Relaxed structures from a DFT study of these cases:
- the sublimation Cu2(C9H18N2)2(OtBu)2(s) → Cu2(C9H18N2)2(OtBu)2(g) (C9H18N2 has SMILES CC(C)N1[C-]=[N+](C(C)C)CC1); molecular crystal, 2 formula units per primitive cell
- the sublimation 1/2 Cu2(C9H18N2)2(OtBu)2(s) → CuC13H27N2O(g) (C9H18N2 has SMILES CC(C)N1[C-]=[N+](C(C)C)CC1); molecular crystal, 2 formula units per primitive cell
- solid Cu2(C9H18N2)2(OtBu)2 (C9H18N2 has SMILES CC(C)N1[C-]=[N+](C(C)C)CC1); molecular crystal, 2 formula units per primitive cell
- gaseous Cu2(C9H18N2)2(OtBu)2 (C9H18N2 has SMILES CC(C)N1[C-]=[N+](C(C)C)CC1); 2 formula units per primitive cell
- gaseous CuC13H27N2O, the monomer of Cu2(C9H18N2)2(OtBu)2 (C9H18N2 has SMILES CC(C)N1[C-]=[N+](C(C)C)CC1); 2 formula units per primitive cell

They can include metastable forms, forms that only their symmetry keeps from distorting, and reference structures, such as a clean host or a free molecule. Many lattices were held, and may come from another functional.

The crystal (CuC13H27N2O), relaxed in rev-vdW-DF2 with the lattice free:
{"group": "P2_1/c", "cell": {"a": 11.14, "b": 8.499, "c": 18.812, "beta": 121.48}, "sites": [["C", "4e", 0.0339, 0.5363, 0.3641], ["C", "4e", 0.0352, 0.1296, 0.0972], ["C", "4e", 0.0374, 0.115, 0.4224], ["C", "4e", 0.0464, 0.7441, 0.6314], ["C", "4e", 0.0549, 0.0385, 0.2313], ["C", "4e", 0.1959, 0.1878, 0.9368], ["C", "4e", 0.2941, 0.6034, 0.9596], ["C", "4e", 0.3019, 0.0547, 0.5005], ["C", "4e", 0.3163, 0.0346, 0.5855], ["C", "4e", 0.3608, 0.1793, 0.802], ["C", "4e", 0.3892, 0.6143, 0.31], ["C", "4e", 0.4023, 0.5594, 0.6506], ["C", "4e", 0.461, 0.0428, 0.8502], ["Cu", "4e", 0.3624, 0.0824, 0.973], ["H", "4e", 0.0023, 0.0026, 0.3885], ["H", "4e", 0.0053, 0.533, 0.758], ["H", "4e", 0.0303, 0.1062, 0.4789], ["H", "4e", 0.0349, 0.6349, 0.4711], ["H", "4e", 0.0592, 0.2496, 0.6221], ["H", "4e", 0.0669, 0.1596, 0.2548], ["H", "4e", 0.0946, 0.7307, 0.1985], ["H", "4e", 0.1309, 0.7066, 0.6212], ["H", "4e", 0.1354, 0.0755, 0.1117], ["H", "4e", 0.1385, 0.5874, 0.3847], ["H", "4e", 0.1619, 0.5074, 0.7548], ["H", "4e", 0.1989, 0.6689, 0.946], ["H", "4e", 0.2298, 0.5373, 0.0807], ["H", "4e", 0.2621, 0.1649, 0.8017], ["H", "4e", 0.2915, 0.5867, 0.9007], ["H", "4e", 0.2935, 0.6269, 0.3132], ["H", "4e", 0.3156, 0.15, 0.612], ["H", "4e", 0.3296, 0.0357, 0.1125], ["H", "4e", 0.3361, 0.1854, 0.7371], ["H", "4e", 0.3516, 0.6728, 0.6224], ["H", "4e", 0.3599, 0.6226, 0.2442], ["H", "4e", 0.3849, 0.6787, 0.0011], ["H", "4e", 0.3942, 0.1211, 0.5094], ["H", "4e", 0.4083, 0.2079, 0.333], ["H", "4e", 0.4157, 0.5255, 0.1293], ["H", "4e", 0.4211, 0.5534, 0.7143], ["H", "4e", 0.4603, 0.7129, 0.3448], ["N", "4e", 0.0644, 0.1245, 0.8962], ["N", "4e", 0.1816, 0.1553, 0.4454], ["O", "4e", 0.4946, 0.0465, 0.934]]}

A free molecule (26 C, 2 Cu, 54 H, 4 N and 2 O atoms), relaxed in rev-vdW-DF2:
88
pbc="F F F"
H -0.924 -2.326 3.814
H -1.394 -3.977 3.329
H -2.342 -3.12 4.564
H -4.511 -3.431 3.115
H -3.546 -4.301 1.905
H -4.491 -2.867 1.418
H -3.798 2.394 0.807
H -3.299 4.045 1.264
H -4.567 3.219 2.197
H -3.16 3.542 4.393
H -1.917 4.38 3.442
H -1.471 2.953 4.417
H 0.924 2.326 -3.814
H 1.394 3.977 -3.329
H 2.342 3.12 -4.564
H 4.511 3.431 -3.115
H 3.546 4.301 -1.905
H 4.491 2.867 -1.418
H 3.16 -3.542 -4.393
H 1.917 -4.38 -3.442
H 1.471 -2.953 -4.417
H 3.798 -2.394 -0.807
H 3.299 -4.045 -1.264
H 4.567 -3.219 -2.197
H -2.949 1.194 -3.031
H -2.541 1.651 -1.346
H -1.267 1.632 -2.593
H -1.069 -2.113 -2.858
H -2.053 -1.079 -3.94
H -0.392 -0.582 -3.478
H -3.477 -0.537 -0.459
H -3.91 -1.053 -2.122
H -2.865 -2.087 -1.1
H 2.949 -1.194 3.031
H 2.541 -1.651 1.346
H 1.267 -1.632 2.593
H 1.069 2.113 2.858
H 2.053 1.079 3.94
H 0.392 0.582 3.478
H 3.477 0.537 0.459
H 3.91 1.052 2.122
H 2.865 2.087 1.1
H -3.347 -0.928 4.919
H -4.852 -1.234 3.995
H -4.976 1.048 3.226
H -4.08 1.363 4.746
H 3.347 0.928 -4.919
H 4.852 1.234 -3.995
H 4.976 -1.048 -3.226
H 4.08 -1.363 -4.746
H -2.062 -2.321 1.596
H -1.605 2.373 1.994
H 2.062 2.321 -1.596
H 1.605 -2.373 -1.994
C -2.39 0.034 2.339
C 2.39 -0.034 -2.339
N -3.081 -1.043 2.809
N -2.859 1.129 3.004
N 3.081 1.043 -2.809
N 2.859 -1.129 -3.004
O -0.855 -0.354 -0.869
O 0.855 0.354 0.869
Cu -1.077 0.016 1.054
Cu 1.077 -0.016 -1.054
C -1.781 -2.99 3.624
C -3.878 -3.301 2.222
C -3.617 3.068 1.659
C -2.256 3.389 3.781
C 1.781 2.99 -3.624
C 3.878 3.301 -2.222
C 2.256 -3.389 -3.781
C 3.617 -3.068 -1.659
C -2.179 1.123 -2.243
C -1.314 -1.07 -3.121
C -3.108 -1.045 -1.365
C 2.179 -1.123 2.243
C 1.314 1.07 3.121
C 3.108 1.045 1.365
C -3.893 -0.698 3.983
C -4.055 0.812 3.795
C 3.893 0.698 -3.983
C 4.055 -0.812 -3.795
C -2.668 -2.416 2.515
C -2.536 2.49 2.577
C 2.668 2.416 -2.515
C 2.536 -2.49 -2.577
C -1.848 -0.335 -1.883
C 1.848 0.335 1.883

A free molecule (13 C, 1 Cu, 27 H, 2 N and 1 O atoms), relaxed in rev-vdW-DF2:
44
pbc="F F F"
H -1.727 -0.702 2.18
H -1.909 0.619 3.365
H -0.872 -0.771 3.752
H 1.117 0.892 4.162
H 0.071 2.258 3.731
H 1.596 1.999 2.841
H 3.073 -0.449 -1.794
H 3.266 -1.842 -2.89
H 4.005 -1.887 -1.276
H 2.702 -4.107 -0.777
H 1.964 -4.029 -2.388
H 0.921 -4.113 -0.943
H -2.44 4.054 -1.341
H -0.932 3.533 -2.156
H -1.243 3.049 -0.467
H -3.903 0.534 -1.262
H -4.247 2.23 -0.797
H -2.975 1.302 0.054
H -2.294 2.501 -4.037
H -3.827 2.975 -3.242
H -3.522 1.263 -3.669
H 1.013 -2.009 2.876
H 2.357 -0.843 3.087
H 3.426 -1.532 1.042
H 2.558 -3.066 1.358
H -0.396 1.28 1.498
H 0.984 -1.799 -1.895
O -1.422 0.92 -2.14
Cu -0.373 0.201 -0.887
C 0.744 -0.631 0.318
N 0.896 -0.294 1.623
N 1.544 -1.695 0.066
C -1.198 -0.104 2.938
C 0.743 1.492 3.316
C 3.122 -1.547 -1.841
C 1.854 -3.693 -1.347
C -1.717 3.227 -1.448
C -3.449 1.479 -0.927
C -3.056 2.191 -3.305
C 1.684 -1.301 2.35
C 2.43 -1.986 1.203
C -0.013 0.632 2.306
C 1.833 -2.167 -1.293
C -2.389 1.935 -1.944

A free molecule (13 C, 1 Cu, 27 H, 2 N and 1 O atoms), relaxed in rev-vdW-DF2:
44
pbc="F F F"
H 1.184 3.784 0.313
H 1.008 2.372 1.4
H -0.198 3.686 1.426
H -0.504 4.034 -1.685
H -1.864 3.9 -0.553
H -1.742 2.766 -1.924
H 1.602 -1.995 -3.787
H 0.164 -2.212 -2.744
H 1.42 -3.475 -2.822
H 3.923 -1.575 -2.642
H 3.709 -3.045 -1.673
H 3.997 -1.486 -0.858
H -4.133 -0.614 2.613
H -3.708 -1.665 1.225
H -3.071 -0.002 1.308
H -0.601 -0.663 4.046
H -2.244 -0.006 4.329
H -1.261 0.584 2.953
H -2.826 -3.437 2.822
H -3.209 -2.408 4.236
H -1.545 -3.021 3.989
H 2.292 2.495 -1.414
H 1.114 2.644 -2.755
H 1.552 0.407 -3.537
H 3.138 0.675 -2.748
H -1.072 1.681 0.232
H 1.594 -2.174 -0.707
O -1.098 -1.82 1.702
Cu -0.269 -0.788 0.505
C 0.663 0.162 -0.768
N 0.461 1.463 -1.095
N 1.673 -0.311 -1.539
C 0.46 3.092 0.774
C -1.163 3.317 -1.169
C 1.247 -2.389 -2.821
C 3.492 -1.968 -1.707
C -3.329 -0.89 1.909
C -1.518 -0.306 3.553
C -2.443 -2.641 3.479
C 1.514 1.962 -1.992
C 2.052 0.656 -2.581
C -0.369 2.359 -0.283
C 1.983 -1.74 -1.645
C -2.077 -1.408 2.637
